Relaxed structures: I4/mmm KrF2(101) on Fm-3m CaO(100)

7 cells of KrF2(101) on 9 of CaO(100), with [10-1] along [01-3]; the film is strained by +1.2% and −4.6% in the plane and +3.2% along its normal. The learned potential PET-MAD placed the film on the substrate, for up to three pairs of terminations. DFT then relaxed up to 6 Å on each side of the interface, with the rest of the substrate held and the rest of the film rigid, and the same atoms of each slab alone.

The interface (72 Ca, 84 F, 42 Kr and 72 O atoms), relaxed in r2SCAN+rVV10:
270
Lattice="3.3892 6.7783 0 -13.5567 3.3892 0 0 0 53.76" pbc="T T F"
Ca -5.083 1.692 6.842
Ca -1.694 1.692 6.842
Ca -11.861 5.081 6.842
Ca -8.472 5.081 6.842
Ca -5.083 5.081 6.842
Ca -1.694 5.081 6.842
Ca 1.696 5.081 6.842
Ca -8.472 8.47 6.842
Ca -5.083 8.47 6.842
O -10.168 3.386 6.873
O -6.779 3.386 6.873
O -3.39 3.386 6.873
O -0.001 3.386 6.873
O -10.168 6.775 6.873
O -6.779 6.775 6.873
O -3.39 6.775 6.873
O -0.001 6.775 6.873
O 3.389 6.775 6.873
O -5.085 1.694 9.218
O -1.695 1.694 9.218
Ca -10.167 3.388 9.208
Ca -6.778 3.388 9.208
Ca -3.388 3.388 9.208
Ca 0.001 3.388 9.208
O -11.863 5.084 9.218
O -8.474 5.084 9.218
O -5.085 5.084 9.218
O -1.695 5.084 9.218
O 1.694 5.084 9.218
Ca -10.167 6.777 9.208
Ca -6.778 6.777 9.208
Ca -3.388 6.777 9.208
Ca 0.001 6.777 9.208
Ca 3.39 6.777 9.208
O -8.474 8.473 9.218
O -5.085 8.473 9.218
O 0 0 11.6
Ca -5.084 1.695 11.6
Ca -1.695 1.695 11.6
O -10.167 3.389 11.6
O -6.778 3.389 11.6
O -3.389 3.389 11.6
O 0 3.389 11.6
Ca -11.862 5.084 11.6
Ca -8.473 5.084 11.6
Ca -5.084 5.084 11.6
Ca -1.695 5.084 11.6
Ca 1.695 5.084 11.6
O -10.167 6.778 11.6
O -6.778 6.778 11.6
O -3.389 6.778 11.6
O 0 6.778 11.6
Ca -8.473 8.473 11.6
Ca -5.084 8.473 11.6
Ca 0 0 13.996
O -5.084 1.695 13.996
O -1.695 1.695 13.996
Ca -10.167 3.389 13.996
Ca -6.778 3.389 13.996
Ca -3.389 3.389 13.996
Ca 0 3.389 13.996
O -11.862 5.084 13.996
O -8.473 5.084 13.996
O -5.084 5.084 13.996
O -1.695 5.084 13.996
O 1.695 5.084 13.996
Ca -10.167 6.778 13.996
Ca -6.778 6.778 13.996
Ca -3.389 6.778 13.996
Ca 0 6.778 13.996
O -8.473 8.473 13.996
O -5.084 8.473 13.996
O 0 0 16.393
Ca -5.084 1.695 16.393
Ca -1.695 1.695 16.393
O -10.167 3.389 16.393
O -6.778 3.389 16.393
O -3.389 3.389 16.393
O 0 3.389 16.393
Ca -11.862 5.084 16.393
Ca -8.473 5.084 16.393
Ca -5.084 5.084 16.393
Ca -1.695 5.084 16.393
Ca 1.695 5.084 16.393
O -10.167 6.778 16.393
O -6.778 6.778 16.393
O -3.389 6.778 16.393
O 0 6.778 16.393
Ca -8.473 8.473 16.393
Ca -5.084 8.473 16.393
Ca 0 0 18.789
O -5.084 1.695 18.789
O -1.695 1.695 18.789
Ca -10.167 3.389 18.789
Ca -6.778 3.389 18.789
Ca -3.389 3.389 18.789
Ca 0 3.389 18.789
O -11.862 5.084 18.789
O -8.473 5.084 18.789
O -5.084 5.084 18.789
O -1.695 5.084 18.789
O 1.695 5.084 18.789
Ca -10.167 6.778 18.789
Ca -6.778 6.778 18.789
Ca -3.389 6.778 18.789
Ca 0 6.778 18.789
O -8.473 8.473 18.789
O -5.084 8.473 18.789
Ca -5.083 1.684 21.141
O -10.161 6.777 21.131
O -0.001 0.01 21.17
Ca -1.684 1.702 21.2
O -10.172 3.38 21.165
O -6.773 3.367 21.158
O -3.394 3.368 21.193
O 0.014 3.4 21.193
Ca -11.845 5.103 21.227
Ca -8.483 5.088 21.156
Ca -5.09 5.056 21.218
Ca -1.693 5.069 21.22
Ca 1.716 5.072 21.233
O -6.781 6.765 21.17
O -3.395 6.759 21.178
O -0.002 6.783 21.195
Ca -8.488 8.461 21.169
Ca -5.087 8.461 21.204
O -5.23 1.65 23.382
O -8.519 4.952 23.366
O -8.498 8.568 23.398
O -1.643 1.721 23.466
O -5.098 5.021 23.512
O -11.85 5.085 23.526
O -1.706 5.075 23.507
O 1.697 5.12 23.537
O -5.104 8.436 23.487
Ca -10.19 3.368 23.636
Ca -0.007 0.015 23.665
Ca -6.833 3.386 23.699
Ca 0.047 3.415 23.715
Ca -3.448 6.705 23.674
Ca -6.789 6.764 23.676
Ca -0.005 6.793 23.662
Ca -3.379 3.331 23.756
Ca -10.025 6.748 23.92
F -3.976 1.568 25.238
F -8.172 6.67 25.32
F -6.871 3.609 26.027
F -0.076 4.018 26.03
F -3.694 6.405 25.988
F -10.181 10.063 26.036
F -10.804 6.261 26.073
Kr -6.566 9.202 26.627
Kr -2.889 3.04 27.113
Kr 0.571 5.498 27.143
Kr -6.312 5.082 27.214
Kr 0.591 1.286 27.303
Kr -2.939 7.695 27.284
Kr -9.817 7.3 27.442
F -9.14 4.675 28.024
F 1.268 6.917 28.127
F -2.083 5.049 28.212
F -5.678 6.495 28.248
F -5.617 2.217 28.407
F 1.164 2.647 28.419
F -8.988 8.51 28.613
F -1.225 2.292 29.744
F -4.593 4.24 29.728
F -1.166 6.65 29.716
F -4.674 8.635 29.709
F -11.424 3.743 29.78
F 2.085 4.726 29.805
F -7.999 6.158 29.755
Kr -3.901 1.294 30.799
Kr -7.351 3.263 30.781
Kr -0.56 3.73 30.802
Kr -10.685 5.151 30.815
Kr -3.893 5.648 30.788
Kr -7.298 7.565 30.826
Kr 2.816 6.144 30.858
F 0.162 0.785 31.856
F -3.227 2.722 31.856
F -6.616 4.658 31.856
F 0.162 5.142 31.856
F -10.005 6.595 31.856
F -3.227 7.079 31.856
F -6.616 9.016 31.856
F -5.52 2.273 33.309
F 1.259 2.757 33.309
F -8.909 4.21 33.309
F -2.13 4.694 33.309
F -5.52 6.63 33.309
F 1.259 7.115 33.309
F -8.909 8.567 33.309
Kr -1.454 1.801 34.346
Kr -11.621 3.253 34.346
Kr -4.843 3.738 34.346
Kr 1.935 4.222 34.346
Kr -8.232 5.674 34.346
Kr -1.454 6.159 34.346
Kr -4.843 8.095 34.346
F -7.556 2.779 35.38
F -0.777 3.263 35.38
F -10.945 4.716 35.38
F -4.167 5.2 35.38
F 2.612 5.684 35.38
F -7.556 7.137 35.38
F -0.777 7.621 35.38
F 0.319 0.878 36.832
F -3.07 2.815 36.832
F -6.459 4.751 36.832
F 0.319 5.236 36.832
F -9.848 6.688 36.832
F -3.07 7.172 36.832
F -6.459 9.109 36.832
Kr -5.782 1.859 37.869
Kr 0.996 2.343 37.869
Kr -9.172 3.795 37.869
Kr -2.393 4.279 37.869
Kr -5.782 6.216 37.869
Kr 0.996 6.7 37.869
Kr -9.172 8.153 37.869
F -1.717 1.384 38.903
F -5.106 3.321 38.903
F 1.672 3.805 38.903
F -8.495 5.258 38.903
F -1.717 5.742 38.903
F -5.106 7.678 38.903
F -8.495 9.615 38.903
F -7.399 2.872 40.355
F -0.62 3.356 40.355
F -10.788 4.809 40.355
F -4.009 5.293 40.355
F 2.769 5.777 40.355
F -7.399 7.23 40.355
F -0.62 7.714 40.355
Kr -0.031 0.37 41.535
Kr -3.421 2.307 41.535
Kr -6.81 4.244 41.535
Kr -0.031 4.728 41.535
Kr -10.199 6.18 41.535
Kr -3.421 6.665 41.535
Kr -6.81 8.601 41.535
F 0.567 1.749 42.706
F -9.601 3.201 42.706
F -2.822 3.686 42.706
F -6.212 5.622 42.706
F 0.567 6.106 42.706
F -9.601 7.559 42.706
F -2.822 8.043 42.706
F -1.882 1.256 44.272
F -5.271 3.193 44.272
F 1.507 3.677 44.272
F -8.66 5.13 44.272
F -1.882 5.614 44.272
F -5.271 7.551 44.272
F -8.66 9.487 44.272
Kr -8.016 2.15 45.425
Kr -1.237 2.634 45.425
Kr -11.405 4.087 45.425
Kr -4.627 4.571 45.425
Kr 2.152 5.055 45.425
Kr -8.016 6.508 45.425
Kr -1.237 6.992 45.425
F -3.985 1.579 46.584
F -7.374 3.516 46.584
F -0.596 4 46.584
F -10.763 5.453 46.584
F -3.985 5.937 46.584
F 2.793 6.421 46.584
F -7.374 7.874 46.584

The strained slab of I4/mmm KrF2(101) alone (84 F and 42 Kr atoms), relaxed in r2SCAN+rVV10:
126
Lattice="3.3892 6.7783 0 -13.5567 3.3892 0 0 0 34.56" pbc="T T F"
F -3.649 1.473 7.4
F -7.059 3.402 7.387
F -0.254 3.903 7.395
F -10.448 5.348 7.392
F -3.663 5.828 7.397
F 3.101 6.326 7.395
F -7.044 7.773 7.401
Kr 0.393 0.974 8.439
Kr -2.977 2.899 8.447
Kr -6.391 4.825 8.438
Kr 0.419 5.33 8.439
Kr -9.768 6.769 8.442
Kr -2.989 7.249 8.449
Kr -6.36 9.194 8.449
F -5.681 1.906 9.487
F 1.083 2.407 9.484
F -9.065 3.85 9.495
F -2.28 4.33 9.49
F -5.688 6.254 9.483
F 1.117 6.763 9.481
F -9.074 8.204 9.483
F -4.716 3.894 10.949
F -1.33 1.954 10.959
F -11.495 3.402 10.956
F 2.061 4.38 10.956
F -8.101 5.824 10.962
F -1.319 6.312 10.957
F -4.709 8.246 10.957
Kr -7.404 2.907 11.982
Kr -0.625 3.394 11.98
Kr -10.796 4.846 11.98
Kr -4.014 5.331 11.977
Kr 2.76 5.819 11.978
Kr -7.403 7.264 11.984
Kr -0.622 7.751 11.98
F 0.077 0.476 13.001
F -3.312 2.413 13.001
F -6.701 4.349 13.001
F 0.077 4.833 13.001
F -10.09 6.286 13.001
F -3.312 6.77 13.001
F -6.701 8.707 13.001
F -5.605 1.964 14.453
F 1.174 2.448 14.453
F -8.994 3.901 14.453
F -2.215 4.385 14.453
F -5.605 6.321 14.453
F 1.174 6.806 14.453
F -8.994 8.258 14.453
Kr -1.539 1.492 15.49
Kr -11.706 2.945 15.49
Kr -4.928 3.429 15.49
Kr 1.85 3.913 15.49
Kr -8.317 5.365 15.49
Kr -1.539 5.85 15.49
Kr -4.928 7.786 15.49
F -7.641 2.47 16.524
F -0.862 2.954 16.524
F -11.03 4.407 16.524
F -4.252 4.891 16.524
F 2.527 5.375 16.524
F -7.641 6.828 16.524
F -0.862 7.312 16.524
F 0.234 0.569 17.976
F -3.155 2.506 17.976
F -6.544 4.442 17.976
F 0.234 4.926 17.976
F -9.933 6.379 17.976
F -3.155 6.863 17.976
F -6.544 8.8 17.976
Kr -5.867 1.55 19.013
Kr 0.911 2.034 19.013
Kr -9.257 3.486 19.013
Kr -2.478 3.97 19.013
Kr -5.867 5.907 19.013
Kr 0.911 6.391 19.013
Kr -9.257 7.844 19.013
F -1.802 1.075 20.047
F -5.191 3.012 20.047
F 1.587 3.496 20.047
F -8.58 4.949 20.047
F -1.802 5.433 20.047
F -5.191 7.369 20.047
F -8.58 9.306 20.047
F -7.484 2.563 21.499
F -0.705 3.047 21.499
F -10.873 4.5 21.499
F -4.094 4.984 21.499
F 2.684 5.468 21.499
F -7.484 6.921 21.499
F -0.705 7.405 21.499
Kr -0.116 0.061 22.679
Kr -3.506 1.998 22.679
Kr -6.895 3.935 22.679
Kr -0.116 4.419 22.679
Kr -10.284 5.871 22.679
Kr -3.506 6.356 22.679
Kr -6.895 8.292 22.679
F 0.482 1.44 23.85
F -9.686 2.893 23.85
F -2.907 3.377 23.85
F -6.297 5.313 23.85
F 0.482 5.798 23.85
F -9.686 7.25 23.85
F -2.907 7.734 23.85
F -1.967 0.947 25.416
F -5.356 2.884 25.416
F 1.422 3.368 25.416
F -8.745 4.821 25.416
F -1.967 5.305 25.416
F -5.356 7.242 25.416
F -8.745 9.178 25.416
Kr -1.322 2.325 26.569
Kr -11.49 3.778 26.569
Kr -4.712 4.262 26.569
Kr 2.067 4.746 26.569
Kr -8.101 6.199 26.569
Kr -1.322 6.683 26.569
Kr -4.712 8.62 26.569
F -4.07 1.27 27.728
F -7.459 3.207 27.728
F -0.681 3.691 27.728
F -10.848 5.144 27.728
F -4.07 5.628 27.728
F 2.708 6.112 27.728
F -7.459 7.565 27.728
